Relaxed structures: MgTa3B8

In MgTa3B8, every Mg atom was replaced by Zn, Cd or In. Each began in the structure of MgTa3B8, and the atoms and the lattice relaxed within its symmetry.

MgTa3B8 (P6/mmm), relaxed in BLYP (VASP):
{"group": "P6/mmm", "cell": {"a": 3.086, "c": 13.997}, "sites": [["B", "4h", "1/3", "2/3", 0.1294], ["B", "4h", "1/3", "2/3", 0.377], ["Mg", "1a", 0, 0, 0], ["Ta", "1b", 0, 0, 0.5], ["Ta", "2e", 0, 0, 0.2558]]}

MgTa3B8 (P6/mmm), relaxed in HISS+SOC (our DFT code):
{"group": "P6/mmm", "cell": {"a": 3.06, "c": 13.478}, "sites": [["B", "4h", "1/3", "2/3", 0.1321], ["B", "4h", "1/3", "2/3", 0.3785], ["Mg", "1a", 0, 0, 0], ["Ta", "1b", 0, 0, 0.5], ["Ta", "2e", 0, 0, 0.2595]]}

ZnTa3B8 (P6/mmm), unstable to distortion according to a learned potential, relaxed in r2SCAN+SOC (our DFT code):
{"group": "P6/mmm", "cell": {"a": 3.064, "c": 13.639}, "sites": [["B", "4h", "1/3", "2/3", 0.1329], ["B", "4h", "1/3", "2/3", 0.3788], ["Ta", "1b", 0, 0, 0.5], ["Ta", "2e", 0, 0, 0.2601], ["Zn", "1a", 0, 0, 0]]}

ZnTa3B8 (P6/mmm), unstable to distortion according to a learned potential, relaxed in HSE06 (our DFT code):
{"group": "P6/mmm", "cell": {"a": 3.066, "c": 13.605}, "sites": [["B", "4h", "1/3", "2/3", 0.134], ["B", "4h", "1/3", "2/3", 0.3791], ["Ta", "1b", 0, 0, 0.5], ["Ta", "2e", 0, 0, 0.2609], ["Zn", "1a", 0, 0, 0]]}

ZnTa3B8 (P6/mmm), unstable to distortion according to a learned potential, relaxed in HISS+SOC (our DFT code):
{"group": "P6/mmm", "cell": {"a": 3.053, "c": 13.554}, "sites": [["B", "4h", "1/3", "2/3", 0.1332], ["B", "4h", "1/3", "2/3", 0.3789], ["Ta", "1b", 0, 0, 0.5], ["Ta", "2e", 0, 0, 0.2605], ["Zn", "1a", 0, 0, 0]]}

CdTa3B8 (P6/mmm), unstable to distortion according to a learned potential, relaxed in r2SCAN (our DFT code) (doubtful):
{"group": "P6/mmm", "cell": {"a": 3.069, "c": 14.822}, "sites": [["B", "4h", "1/3", "2/3", 0.1655], ["B", "4h", "1/3", "2/3", 0.388], ["Cd", "1a", 0, 0, 0], ["Ta", "1b", 0, 0, 0.5], ["Ta", "2e", 0, 0, 0.2777]]}

CdTa3B8 (P6/mmm), unstable to distortion according to a learned potential, relaxed in PBEsol (our DFT code):
{"group": "P6/mmm", "cell": {"a": 3.066, "c": 14.429}, "sites": [["B", "4h", "1/3", "2/3", 0.158], ["B", "4h", "1/3", "2/3", 0.3858], ["Cd", "1a", 0, 0, 0], ["Ta", "1b", 0, 0, 0.5], ["Ta", "2e", 0, 0, 0.2731]]}

CdTa3B8 (P6/mmm), unstable to distortion according to a learned potential, relaxed in r2SCAN+SOC (our DFT code):
{"group": "P6/mmm", "cell": {"a": 3.055, "c": 15.624}, "sites": [["B", "4h", "1/3", "2/3", 0.1821], ["B", "4h", "1/3", "2/3", 0.3933], ["Cd", "1a", 0, 0, 0], ["Ta", "1b", 0, 0, 0.5], ["Ta", "2e", 0, 0, 0.2887]]}

CdTa3B8 (P6/mmm), unstable to distortion according to a learned potential, relaxed in HSE06 (our DFT code):
{"group": "P6/mmm", "cell": {"a": 3.07, "c": 14.711}, "sites": [["B", "4h", "1/3", "2/3", 0.1646], ["B", "4h", "1/3", "2/3", 0.3879], ["Cd", "1a", 0, 0, 0], ["Ta", "1b", 0, 0, 0.5], ["Ta", "2e", 0, 0, 0.2774]]}

InTa3B8 (P6/mmm), unstable to distortion according to a learned potential, relaxed in PBEsol (our DFT code):
{"group": "P6/mmm", "cell": {"a": 3.073, "c": 14.797}, "sites": [["B", "4h", "1/3", "2/3", 0.1676], ["B", "4h", "1/3", "2/3", 0.3889], ["In", "1a", 0, 0, 0], ["Ta", "1b", 0, 0, 0.5], ["Ta", "2e", 0, 0, 0.2796]]}

InTa3B8 (P6/mmm), unstable to distortion according to a learned potential, relaxed in BLYP (VASP):
{"group": "P6/mmm", "cell": {"a": 3.089, "c": 16.347}, "sites": [["B", "4h", "1/3", "2/3", 0.1869], ["B", "4h", "1/3", "2/3", 0.3946], ["In", "1a", 0, 0, 0], ["Ta", "1b", 0, 0, 0.5], ["Ta", "2e", 0, 0, 0.291]]}

InTa3B8 (P6/mmm), unstable to distortion according to a learned potential, relaxed in r2SCAN+SOC (our DFT code):
{"group": "P6/mmm", "cell": {"a": 3.067, "c": 15.552}, "sites": [["B", "4h", "1/3", "2/3", 0.1815], ["B", "4h", "1/3", "2/3", 0.3933], ["In", "1a", 0, 0, 0], ["Ta", "1b", 0, 0, 0.5], ["Ta", "2e", 0, 0, 0.2888]]}

InTa3B8 (P6/mmm), unstable to distortion according to a learned potential, relaxed in HSE06 (our DFT code):
{"group": "P6/mmm", "cell": {"a": 3.072, "c": 15.284}, "sites": [["B", "4h", "1/3", "2/3", 0.1778], ["B", "4h", "1/3", "2/3", 0.3923], ["In", "1a", 0, 0, 0], ["Ta", "1b", 0, 0, 0.5], ["Ta", "2e", 0, 0, 0.2865]]}

InTa3B8 (P6/mmm), unstable to distortion according to a learned potential, relaxed in HISS+SOC (our DFT code):
{"group": "P6/mmm", "cell": {"a": 3.058, "c": 15.416}, "sites": [["B", "4h", "1/3", "2/3", 0.1818], ["B", "4h", "1/3", "2/3", 0.3936], ["In", "1a", 0, 0, 0], ["Ta", "1b", 0, 0, 0.5], ["Ta", "2e", 0, 0, 0.2891]]}

ZnTa3B8 (P6/mmm), held on the lattice of MgTa3B8, relaxed in r2SCAN (our DFT code):
{"group": "P6/mmm", "cell": {"a": 3.075, "c": 13.542}, "sites": [["B", "4h", "1/3", "2/3", 0.1324], ["B", "4h", "1/3", "2/3", 0.3787], ["Ta", "1b", 0, 0, 0.5], ["Ta", "2e", 0, 0, 0.26], ["Zn", "1a", 0, 0, 0]]}

ZnTa3B8 (P6/mmm), held on the lattice of MgTa3B8, relaxed in r2SCAN+SOC (our DFT code):
{"group": "P6/mmm", "cell": {"a": 3.074, "c": 13.544}, "sites": [["B", "4h", "1/3", "2/3", 0.1323], ["B", "4h", "1/3", "2/3", 0.3786], ["Ta", "1b", 0, 0, 0.5], ["Ta", "2e", 0, 0, 0.26], ["Zn", "1a", 0, 0, 0]]}

ZnTa3B8 (P6/mmm), held on the lattice of MgTa3B8, relaxed in HSE06 (our DFT code):
{"group": "P6/mmm", "cell": {"a": 3.073, "c": 13.515}, "sites": [["B", "4h", "1/3", "2/3", 0.1334], ["B", "4h", "1/3", "2/3", 0.379], ["Ta", "1b", 0, 0, 0.5], ["Ta", "2e", 0, 0, 0.2606], ["Zn", "1a", 0, 0, 0]]}

ZnTa3B8 (P6/mmm), held on the lattice of MgTa3B8, relaxed in HISS+SOC (our DFT code):
{"group": "P6/mmm", "cell": {"a": 3.06, "c": 13.476}, "sites": [["B", "4h", "1/3", "2/3", 0.1328], ["B", "4h", "1/3", "2/3", 0.3788], ["Ta", "1b", 0, 0, 0.5], ["Ta", "2e", 0, 0, 0.2605], ["Zn", "1a", 0, 0, 0]]}
